Relaxed structures from a DFT study of Ti on W's site beside a vacancy of Se in free-standing monolayer 2H-WSe2

They can include metastable forms and reference structures, such as a clean host or a free molecule. Learned potentials proposed many of the starting structures, and made any amorphous part.

A slab (Se71TiW35, charge -2), relaxed in r2SCAN+rVV10:
107
Lattice="19.7951 0 0 -9.8975 17.143 0 0 0 19" pbc="T T F"
Se -0.001 1.891 7.715
Se 3.274 1.925 7.879
Se 6.59 1.909 7.94
Se 13.204 1.909 7.94
Se 16.519 1.925 7.88
Se -1.659 4.759 7.854
Se 1.66 4.759 7.854
Se 4.95 4.763 7.931
Se 14.845 4.762 7.932
Se -3.302 7.618 7.926
Se 0 7.64 7.898
Se 3.302 7.618 7.926
Se -4.947 10.472 7.944
Se -1.651 10.484 7.932
Se 1.651 10.485 7.932
Se 4.947 10.473 7.945
Se -6.593 13.324 7.926
Se -3.298 13.335 7.938
Se 0 13.339 7.94
Se 3.298 13.335 7.938
Se 6.593 13.324 7.926
Se 9.897 13.324 7.927
Se -8.25 16.171 7.863
Se -4.945 16.19 7.915
Se -1.648 16.195 7.943
Se 1.648 16.195 7.943
Se 4.945 16.191 7.915
Se 8.249 16.17 7.864
Se 9.897 1.909 7.958
Se 8.247 4.76 7.96
Se 11.547 4.76 7.96
Se 6.598 7.617 7.954
Se 9.897 7.615 7.963
Se 13.197 7.616 7.954
Se 8.246 10.471 7.952
Se 11.549 10.471 7.952
W 3.28 0.021 9.539
W 16.514 0.021 9.539
Ti 0 0.074 9.457
W -1.523 2.847 9.46
W 1.521 2.847 9.459
W 0 5.702 9.521
W 6.587 0 9.596
W 9.897 -0.001 9.613
W 13.207 0 9.597
W 4.913 2.858 9.58
W 8.235 2.852 9.618
W 11.559 2.852 9.618
W 14.881 2.858 9.58
W -3.278 5.7 9.574
W 3.278 5.7 9.574
W 6.586 5.71 9.613
W 9.897 5.71 9.626
W 13.208 5.71 9.613
W -4.937 8.565 9.608
W -1.646 8.568 9.582
W 1.646 8.568 9.582
W 4.937 8.566 9.608
W 8.244 8.569 9.621
W 11.551 8.569 9.621
W -6.591 11.432 9.607
W -3.297 11.43 9.603
W 0 11.43 9.598
W 3.296 11.43 9.603
W 6.591 11.432 9.607
W 9.897 11.432 9.607
W -8.245 14.283 9.574
W -4.955 14.29 9.591
W -1.651 14.288 9.604
W 1.65 14.288 9.604
W 4.954 14.291 9.592
W 8.245 14.283 9.574
Se 3.146 1.918 11.179
Se 16.648 1.918 11.18
Se -1.578 4.682 11.193
Se 1.577 4.682 11.193
Se 0 7.583 11.224
Se 9.898 13.359 11.248
Se -4.993 16.214 11.238
Se 4.993 16.214 11.238
Se -8.302 16.26 11.183
Se 8.302 16.259 11.183
Se 6.551 1.902 11.262
Se 9.897 1.902 11.278
Se 13.243 1.902 11.262
Se 4.911 4.747 11.255
Se 14.884 4.747 11.255
Se 8.234 4.756 11.282
Se 11.56 4.756 11.282
Se -3.274 7.593 11.253
Se 3.274 7.592 11.253
Se 6.584 7.615 11.278
Se 9.897 7.619 11.285
Se 13.211 7.615 11.278
Se -4.942 10.475 11.27
Se -1.646 10.466 11.258
Se 1.646 10.466 11.258
Se 4.941 10.475 11.27
Se 8.245 10.486 11.274
Se 11.55 10.486 11.274
Se -3.309 13.341 11.263
Se 0 13.333 11.266
Se 3.308 13.341 11.263
Se -6.609 13.354 11.258
Se 6.609 13.354 11.259
Se -1.663 16.194 11.268
Se 1.663 16.194 11.268

A slab (Se71TiW35, charge -1, net moment 1 μB), relaxed in HSE06:
107
Lattice="19.7233 0 0 -9.8616 17.0809 0 0 0 19" pbc="T T F"
Se 0 1.89 7.74
Se -1.662 4.748 7.834
Se 1.655 4.776 7.817
Se 8.202 16.101 7.819
Se 3.263 1.905 7.869
Se 6.571 1.903 7.912
Se 9.863 1.904 7.933
Se 13.153 1.906 7.918
Se 16.451 1.924 7.858
Se 4.933 4.745 7.908
Se 8.217 4.744 7.938
Se 11.504 4.745 7.937
Se 14.787 4.749 7.913
Se -3.294 7.593 7.907
Se -0.003 7.619 7.879
Se 3.293 7.595 7.908
Se 6.575 7.589 7.931
Se 9.861 7.586 7.939
Se 13.147 7.59 7.933
Se -4.929 10.433 7.922
Se -1.645 10.448 7.912
Se 1.647 10.449 7.91
Se 4.931 10.434 7.923
Se 8.217 10.428 7.93
Se 11.508 10.429 7.931
Se -6.571 13.271 7.909
Se -3.282 13.282 7.916
Se 0.003 13.29 7.917
Se 3.289 13.288 7.917
Se 6.571 13.272 7.908
Se 9.86 13.266 7.896
Se -8.204 16.108 7.854
Se -4.9 16.117 7.88
Se -1.635 16.136 7.921
Se 1.645 16.137 7.92
Se 4.926 16.137 7.895
Ti 19.657 0.018 9.421
W -1.543 2.853 9.445
W 1.523 2.9 9.425
W 16.458 0.027 9.516
W -0.001 5.684 9.498
W 8.23 14.226 9.547
W 11.492 14.228 9.548
W -6.557 17.062 9.513
W 6.568 0.003 9.569
W 9.866 0.002 9.586
W 13.158 0.004 9.571
W 4.901 2.846 9.552
W 8.206 2.841 9.591
W 11.515 2.846 9.592
W 14.822 2.85 9.558
W -3.27 5.683 9.554
W 3.265 5.677 9.551
W 6.561 5.69 9.588
W 9.861 5.69 9.601
W 13.156 5.691 9.59
W -4.922 8.536 9.585
W -1.644 8.54 9.56
W 1.64 8.541 9.559
W 4.925 8.535 9.584
W 8.215 8.535 9.596
W 11.507 8.537 9.597
W -6.567 11.385 9.584
W -3.286 11.387 9.579
W 0.002 11.389 9.574
W 3.287 11.389 9.578
W 6.569 11.386 9.583
W 9.862 11.389 9.582
W -4.929 14.24 9.566
W -1.642 14.234 9.579
W 1.647 14.238 9.579
W 4.94 14.243 9.566
Se 3.129 1.907 11.133
Se -8.26 16.206 11.139
Se 6.53 1.897 11.233
Se 9.861 1.897 11.249
Se 13.189 1.898 11.235
Se 16.574 1.916 11.159
Se -1.577 4.676 11.173
Se 1.57 4.686 11.18
Se 4.893 4.726 11.226
Se 14.824 4.734 11.23
Se -3.266 7.569 11.229
Se -0.002 7.56 11.197
Se 3.265 7.567 11.224
Se -4.924 10.437 11.245
Se -1.639 10.43 11.231
Se 1.642 10.43 11.232
Se 4.925 10.438 11.244
Se 8.216 10.445 11.247
Se 11.508 10.445 11.248
Se -6.587 13.304 11.226
Se -3.293 13.29 11.235
Se 0.003 13.286 11.239
Se 3.3 13.295 11.234
Se 6.589 13.305 11.225
Se 9.858 13.305 11.228
Se -4.948 16.144 11.219
Se -1.651 16.136 11.236
Se 1.658 16.136 11.24
Se 4.975 16.159 11.208
Se 8.261 16.191 11.167
Se 8.204 4.739 11.252
Se 11.516 4.74 11.255
Se 6.561 7.586 11.252
Se 9.861 7.59 11.26
Se 13.161 7.588 11.252

A slab (Se71TiW35, charge -2), relaxed in HSE06:
107
Lattice="19.7233 0 0 -9.8616 17.0809 0 0 0 19" pbc="T T F"
Se 0 1.878 7.725
Se 3.263 1.92 7.882
Se 6.566 1.903 7.938
Se 13.156 1.903 7.938
Se 16.46 1.92 7.881
Se -1.654 4.738 7.858
Se 1.654 4.737 7.858
Se 4.932 4.746 7.932
Se 14.79 4.746 7.931
Se -3.289 7.588 7.926
Se 0 7.611 7.897
Se 3.289 7.588 7.926
Se -4.929 10.434 7.942
Se -1.645 10.445 7.93
Se 1.645 10.445 7.93
Se 4.929 10.433 7.942
Se 8.216 10.432 7.948
Se 11.507 10.432 7.948
Se -6.57 13.276 7.923
Se -3.287 13.287 7.935
Se 0 13.29 7.937
Se 3.286 13.287 7.935
Se 6.57 13.276 7.923
Se 9.862 13.274 7.924
Se -8.22 16.112 7.863
Se -4.929 16.133 7.914
Se -1.643 16.137 7.94
Se 1.642 16.137 7.939
Se 4.928 16.133 7.914
Se 8.22 16.112 7.863
Se 9.861 1.903 7.955
Se 8.217 4.744 7.957
Se 11.506 4.744 7.957
Se 6.574 7.589 7.951
Se 9.861 7.587 7.959
Se 13.149 7.589 7.951
W 3.27 0.023 9.536
W 16.453 0.023 9.536
Ti 0 0.065 9.452
W -1.52 2.834 9.461
W 1.52 2.834 9.462
W 0 5.681 9.519
W 6.564 0 9.591
W 9.862 0 9.605
W 13.159 0 9.59
W 4.897 2.85 9.577
W 8.206 2.843 9.611
W 11.517 2.843 9.611
W 14.826 2.85 9.576
W -3.267 5.678 9.572
W 3.267 5.678 9.572
W 6.564 5.69 9.608
W 9.862 5.69 9.619
W 13.159 5.69 9.608
W -4.92 8.534 9.602
W -1.64 8.537 9.578
W 1.64 8.537 9.578
W 4.92 8.534 9.602
W 8.214 8.538 9.614
W 11.509 8.538 9.614
W -6.568 11.389 9.6
W -3.285 11.388 9.596
W 0 11.388 9.592
W 3.285 11.388 9.596
W 6.567 11.389 9.6
W 9.861 11.388 9.599
W -4.937 14.239 9.585
W -1.645 14.237 9.597
W 1.645 14.237 9.597
W 4.937 14.239 9.585
W 8.217 14.228 9.568
W 11.506 14.228 9.569
Se 3.141 1.911 11.176
Se 16.582 1.911 11.175
Se -1.572 4.664 11.189
Se 1.571 4.665 11.189
Se 4.896 4.731 11.249
Se 14.827 4.731 11.248
Se -3.262 7.565 11.245
Se 0 7.555 11.217
Se 3.262 7.565 11.245
Se -1.64 10.428 11.249
Se 1.64 10.428 11.249
Se -6.585 13.305 11.249
Se 6.585 13.305 11.248
Se 9.861 13.308 11.239
Se -8.273 16.198 11.175
Se -4.975 16.155 11.229
Se 4.975 16.155 11.228
Se 8.272 16.198 11.174
Se 6.53 1.896 11.253
Se 9.862 1.896 11.267
Se 13.193 1.896 11.252
Se 8.206 4.739 11.272
Se 11.517 4.739 11.272
Se 6.561 7.588 11.268
Se 9.861 7.592 11.275
Se 13.162 7.588 11.268
Se -4.924 10.437 11.26
Se 4.924 10.437 11.26
Se 8.215 10.447 11.264
Se 11.508 10.447 11.264
Se -3.297 13.293 11.252
Se 0 13.285 11.255
Se 3.297 13.293 11.252
Se -1.656 16.135 11.257
Se 1.657 16.135 11.257

A slab (Se71TiW35, charge +1, net moment 3 μB), relaxed in rev-vdW-DF2:
107
Lattice="19.8263 0 0 -9.9132 17.1701 0 0 0 19" pbc="T T F"
Se 0 1.906 7.765
Se 3.303 1.925 7.794
Se 13.215 1.917 7.849
Se 16.524 1.925 7.793
Se -1.674 4.805 7.76
Se 1.674 4.806 7.76
Se -3.314 7.637 7.848
Se 3.313 7.637 7.849
Se 0 7.652 7.831
Se -1.653 10.501 7.849
Se 1.653 10.5 7.849
Se -6.591 13.328 7.839
Se 6.591 13.328 7.838
Se 9.913 13.345 7.846
Se -8.238 16.176 7.79
Se -4.93 16.21 7.825
Se 4.931 16.21 7.824
Se 8.239 16.176 7.789
Se 6.611 1.917 7.85
Se 9.913 1.916 7.868
Se 4.964 4.774 7.853
Se 8.262 4.772 7.874
Se 11.563 4.772 7.874
Se 14.862 4.775 7.852
Se 6.611 7.63 7.867
Se 9.913 7.628 7.879
Se 13.215 7.63 7.867
Se -4.955 10.486 7.864
Se 4.955 10.486 7.864
Se 8.261 10.482 7.87
Se 11.565 10.482 7.87
Se -3.299 13.352 7.856
Se 0 13.358 7.855
Se 3.299 13.352 7.855
Se -1.645 16.221 7.856
Se 1.645 16.221 7.855
W -1.594 2.919 9.397
W 1.595 2.921 9.396
Ti 9.913 17.162 9.397
W 3.311 0.007 9.471
W 6.606 0.007 9.528
W 9.913 0.005 9.544
W 13.22 0.006 9.527
W 16.517 0.009 9.47
W 4.934 2.86 9.516
W 11.574 2.86 9.549
W 14.892 2.86 9.514
W -3.284 5.716 9.519
W 0 5.697 9.471
W 3.283 5.715 9.52
W 6.602 5.726 9.55
W 13.223 5.726 9.549
W -1.656 8.587 9.524
W 1.655 8.587 9.524
W 4.955 8.578 9.547
W 14.871 8.578 9.546
W -6.606 11.444 9.545
W -3.3 11.445 9.54
W 0 11.447 9.536
W 3.3 11.445 9.54
W 6.606 11.444 9.545
W 9.913 11.453 9.545
W -8.236 14.288 9.512
W -4.962 14.315 9.526
W -1.651 14.312 9.538
W 1.651 14.312 9.537
W 4.962 14.314 9.525
W 8.236 14.289 9.512
W 8.253 2.86 9.55
W 9.913 5.721 9.56
W 8.256 8.58 9.558
W 11.571 8.58 9.557
Se 3.168 1.923 11.135
Se 16.657 1.924 11.135
Se -8.289 16.27 11.131
Se 8.289 16.271 11.132
Se 6.574 1.909 11.217
Se 9.914 1.909 11.23
Se 13.253 1.908 11.216
Se -1.6 4.719 11.169
Se 1.598 4.719 11.17
Se 4.93 4.757 11.209
Se 8.252 4.765 11.235
Se 11.575 4.765 11.235
Se 14.896 4.757 11.208
Se -3.288 7.613 11.213
Se 0 7.599 11.18
Se 3.288 7.613 11.214
Se 6.599 7.627 11.239
Se 9.913 7.63 11.24
Se 13.227 7.627 11.238
Se -4.949 10.491 11.226
Se -1.648 10.486 11.219
Se 1.648 10.486 11.219
Se 4.95 10.491 11.226
Se 8.26 10.497 11.231
Se 11.566 10.497 11.231
Se -6.605 13.363 11.219
Se -3.31 13.362 11.216
Se 0 13.356 11.22
Se 3.31 13.363 11.215
Se 6.605 13.363 11.219
Se 9.913 13.382 11.202
Se -4.979 16.238 11.193
Se -1.66 16.222 11.219
Se 1.661 16.222 11.219
Se 4.98 16.239 11.191

A slab (Se71TiW35, net moment 2 μB), relaxed in rev-vdW-DF2:
107
Lattice="19.8263 0 0 -9.9132 17.1701 0 0 0 19" pbc="T T F"
Se 0 1.889 7.796
Se 3.3 1.926 7.798
Se 6.611 1.917 7.849
Se 13.215 1.917 7.85
Se 16.526 1.925 7.798
Se -1.673 4.804 7.767
Se 1.673 4.805 7.766
Se 0 7.651 7.835
Se -6.602 13.334 7.847
Se 6.603 13.334 7.847
Se 9.913 13.33 7.831
Se -8.231 16.175 7.761
Se -4.934 16.209 7.825
Se 4.934 16.209 7.824
Se 8.232 16.175 7.761
Se 9.913 1.915 7.868
Se 4.962 4.775 7.854
Se 8.261 4.772 7.874
Se 11.565 4.772 7.875
Se 14.865 4.774 7.855
Se -3.312 7.638 7.852
Se 3.312 7.638 7.851
Se 6.611 7.632 7.87
Se 9.913 7.627 7.876
Se 13.215 7.631 7.87
Se -4.954 10.486 7.861
Se -1.654 10.5 7.853
Se 1.654 10.501 7.853
Se 4.954 10.486 7.861
Se 8.258 10.481 7.867
Se 11.569 10.481 7.867
Se -3.3 13.352 7.853
Se 0 13.357 7.855
Se 3.3 13.352 7.853
Se -1.648 16.22 7.857
Se 1.647 16.22 7.857
W -1.597 2.923 9.406
W 1.596 2.925 9.406
Ti 9.914 17.088 9.374
W 3.303 0.006 9.468
W 6.602 0.008 9.526
W 9.913 0.003 9.542
W 13.224 0.007 9.527
W 16.522 0.005 9.468
W 4.935 2.858 9.515
W 8.253 2.86 9.548
W 11.573 2.86 9.549
W 14.891 2.858 9.516
W -3.284 5.717 9.522
W 0 5.699 9.476
W 3.284 5.718 9.522
W 6.601 5.726 9.549
W 13.225 5.726 9.549
W -4.953 8.582 9.547
W -1.654 8.587 9.526
W 1.654 8.587 9.526
W 4.953 8.582 9.546
W -6.6 11.44 9.542
W -3.304 11.447 9.54
W 0 11.448 9.536
W 3.304 11.447 9.539
W 6.601 11.44 9.542
W 9.913 11.447 9.539
W -4.957 14.314 9.523
W -1.652 14.31 9.537
W 1.652 14.31 9.537
W 4.957 14.313 9.523
W 8.273 14.304 9.503
W 11.554 14.305 9.503
W 9.913 5.722 9.558
W 8.261 8.581 9.555
W 11.566 8.581 9.555
Se 3.174 1.921 11.135
Se 16.652 1.919 11.135
Se -8.295 16.277 11.135
Se 8.295 16.276 11.134
Se 6.575 1.908 11.214
Se 9.913 1.907 11.228
Se 13.251 1.908 11.215
Se -1.6 4.723 11.176
Se 1.601 4.724 11.176
Se 4.931 4.756 11.207
Se 8.251 4.766 11.232
Se 11.575 4.766 11.233
Se 14.896 4.756 11.208
Se -3.289 7.616 11.214
Se 0 7.601 11.183
Se 3.289 7.616 11.214
Se 6.601 7.629 11.234
Se 9.913 7.63 11.239
Se 13.226 7.629 11.234
Se -4.951 10.493 11.227
Se -1.65 10.488 11.216
Se 1.65 10.489 11.216
Se 4.951 10.493 11.227
Se 8.26 10.499 11.226
Se 11.567 10.499 11.226
Se -6.621 13.372 11.201
Se -3.312 13.363 11.215
Se 0 13.356 11.219
Se 3.312 13.363 11.215
Se 6.621 13.371 11.201
Se 9.914 13.372 11.203
Se -4.985 16.236 11.188
Se -1.663 16.222 11.215
Se 1.663 16.222 11.215
Se 4.984 16.236 11.188

A slab (Se71TiW35, charge -1, net moment 1 μB), relaxed in rev-vdW-DF2:
107
Lattice="19.8263 0 0 -9.9132 17.1701 0 0 0 19" pbc="T T F"
Se 0 1.901 7.758
Se 3.3 1.928 7.79
Se 16.526 1.928 7.792
Se -1.673 4.793 7.778
Se 1.673 4.794 7.777
Se 0 7.65 7.835
Se -6.596 13.332 7.844
Se 6.596 13.332 7.845
Se 9.913 13.341 7.849
Se -8.242 16.173 7.776
Se -4.939 16.21 7.829
Se 4.939 16.209 7.83
Se 8.241 16.173 7.777
Se 6.608 1.916 7.852
Se 9.913 1.914 7.873
Se 13.218 1.915 7.854
Se 4.961 4.776 7.856
Se 8.262 4.773 7.878
Se 11.565 4.773 7.879
Se 14.865 4.776 7.857
Se -3.311 7.636 7.855
Se 3.311 7.636 7.854
Se 6.611 7.632 7.876
Se 9.913 7.63 7.885
Se 13.216 7.632 7.877
Se -4.954 10.486 7.868
Se -1.653 10.498 7.857
Se 1.653 10.498 7.857
Se 4.954 10.487 7.869
Se 8.26 10.486 7.875
Se 11.567 10.486 7.875
Se -3.299 13.35 7.857
Se 0 13.356 7.86
Se 3.299 13.35 7.858
Se -1.647 16.218 7.856
Se 1.647 16.218 7.857
W -1.584 2.891 9.403
W 1.584 2.891 9.402
Ti 9.913 17.153 9.375
W 3.297 0.02 9.464
W 6.605 0.003 9.526
W 9.913 0 9.544
W 13.221 0.003 9.527
W 16.528 0.02 9.465
W 4.93 2.86 9.515
W 14.896 2.86 9.516
W -3.286 5.717 9.524
W 0 5.704 9.476
W 3.286 5.718 9.522
W -1.652 8.583 9.529
W 1.652 8.583 9.529
W -6.601 11.445 9.547
W -3.301 11.446 9.543
W 0 11.446 9.539
W 3.301 11.446 9.544
W 6.601 11.445 9.548
W 9.913 11.45 9.546
W -8.247 14.301 9.508
W -4.959 14.308 9.525
W -1.652 14.311 9.539
W 1.652 14.311 9.539
W 4.959 14.308 9.526
W 8.247 14.301 9.508
W 8.25 2.86 9.55
W 11.576 2.86 9.551
W 6.601 5.723 9.552
W 9.913 5.721 9.563
W 13.225 5.723 9.553
W -4.95 8.58 9.551
W 4.95 8.581 9.551
W 8.258 8.584 9.561
W 11.569 8.584 9.562
Se 3.173 1.919 11.136
Se 16.653 1.919 11.138
Se -8.297 16.278 11.125
Se 8.298 16.278 11.126
Se 6.57 1.905 11.212
Se 9.913 1.906 11.226
Se 13.256 1.905 11.213
Se -1.596 4.707 11.166
Se 1.597 4.707 11.165
Se 4.928 4.754 11.209
Se 8.25 4.764 11.235
Se 11.576 4.764 11.236
Se 14.898 4.754 11.211
Se -3.286 7.612 11.217
Se 0 7.597 11.187
Se 3.286 7.612 11.217
Se 6.598 7.628 11.237
Se 9.913 7.631 11.242
Se 13.228 7.628 11.237
Se -4.949 10.493 11.229
Se -1.648 10.485 11.219
Se 1.648 10.485 11.219
Se 4.949 10.493 11.229
Se 8.26 10.503 11.232
Se 11.567 10.504 11.232
Se -6.613 13.371 11.212
Se -3.311 13.363 11.216
Se 0 13.356 11.219
Se 3.31 13.363 11.217
Se 6.613 13.371 11.213
Se 9.913 13.386 11.2
Se -4.992 16.239 11.181
Se -1.664 16.221 11.217
Se 1.663 16.221 11.218
Se 4.992 16.239 11.182

A slab (Se71TiW35, charge -2), relaxed in rev-vdW-DF2:
107
Lattice="19.8263 0 0 -9.9132 17.1701 0 0 0 19" pbc="T T F"
Se -0.001 1.894 7.7
Se -1.661 4.766 7.842
Se 1.662 4.765 7.842
Se 3.279 1.929 7.866
Se 6.6 1.912 7.922
Se 9.913 1.912 7.94
Se 13.226 1.912 7.923
Se 16.547 1.928 7.867
Se 4.957 4.771 7.915
Se 8.26 4.768 7.943
Se 11.566 4.768 7.943
Se 14.869 4.77 7.916
Se -3.306 7.631 7.91
Se 3.307 7.631 7.91
Se 6.608 7.63 7.937
Se 9.913 7.628 7.945
Se 13.218 7.63 7.937
Se 0 7.651 7.884
Se -4.955 10.49 7.928
Se -1.654 10.501 7.916
Se 1.654 10.501 7.916
Se 4.955 10.49 7.928
Se 8.259 10.49 7.935
Se 11.567 10.49 7.935
Se -6.605 13.347 7.909
Se 6.605 13.347 7.909
Se 9.913 13.349 7.913
Se -3.303 13.356 7.921
Se 0 13.36 7.922
Se 3.304 13.357 7.921
Se -8.268 16.2 7.853
Se -4.954 16.216 7.899
Se -1.651 16.22 7.925
Se 1.651 16.22 7.925
Se 4.955 16.216 7.899
Se 8.268 16.2 7.854
W 3.285 0.019 9.54
W 16.541 0.019 9.54
Ti 0 0.08 9.463
W -1.524 2.849 9.464
W 1.523 2.85 9.463
W 0 5.711 9.524
W 6.598 -0.001 9.595
W 9.913 -0.002 9.611
W 13.229 -0.001 9.596
W 4.922 2.862 9.58
W 8.248 2.856 9.616
W 11.578 2.856 9.616
W 14.904 2.862 9.581
W -3.282 5.711 9.576
W 3.283 5.711 9.575
W 6.597 5.72 9.612
W 9.913 5.72 9.624
W 13.229 5.72 9.612
W -4.944 8.58 9.607
W -1.649 8.582 9.584
W 1.648 8.582 9.583
W 4.945 8.58 9.607
W 8.257 8.585 9.619
W 11.57 8.585 9.619
W -3.301 11.448 9.602
W 0 11.448 9.598
W 3.301 11.448 9.602
W -6.601 11.452 9.607
W 6.601 11.452 9.607
W 9.913 11.451 9.607
W -8.256 14.309 9.576
W -4.962 14.313 9.591
W -1.653 14.31 9.603
W 1.653 14.31 9.603
W 4.962 14.314 9.592
W 8.257 14.308 9.576
Se 3.152 1.921 11.197
Se 16.673 1.921 11.198
Se -1.581 4.689 11.212
Se 1.582 4.689 11.212
Se 0 7.595 11.242
Se -8.317 16.289 11.201
Se 8.318 16.288 11.2
Se 6.562 1.905 11.277
Se 9.913 1.905 11.291
Se 13.264 1.905 11.277
Se 4.919 4.755 11.27
Se 8.248 4.764 11.296
Se 11.578 4.764 11.296
Se 14.907 4.755 11.271
Se -3.279 7.606 11.27
Se 3.279 7.605 11.27
Se 6.595 7.628 11.292
Se 9.913 7.633 11.3
Se 13.232 7.628 11.292
Se -4.95 10.493 11.285
Se -1.648 10.483 11.274
Se 1.648 10.483 11.274
Se 4.949 10.493 11.285
Se 8.258 10.504 11.289
Se 11.568 10.504 11.29
Se -6.619 13.377 11.276
Se -3.313 13.363 11.278
Se 0 13.354 11.281
Se 3.313 13.363 11.278
Se 6.619 13.377 11.276
Se 9.913 13.382 11.265
Se -5.001 16.239 11.254
Se -1.666 16.219 11.282
Se 1.665 16.219 11.282
Se 5.001 16.24 11.254
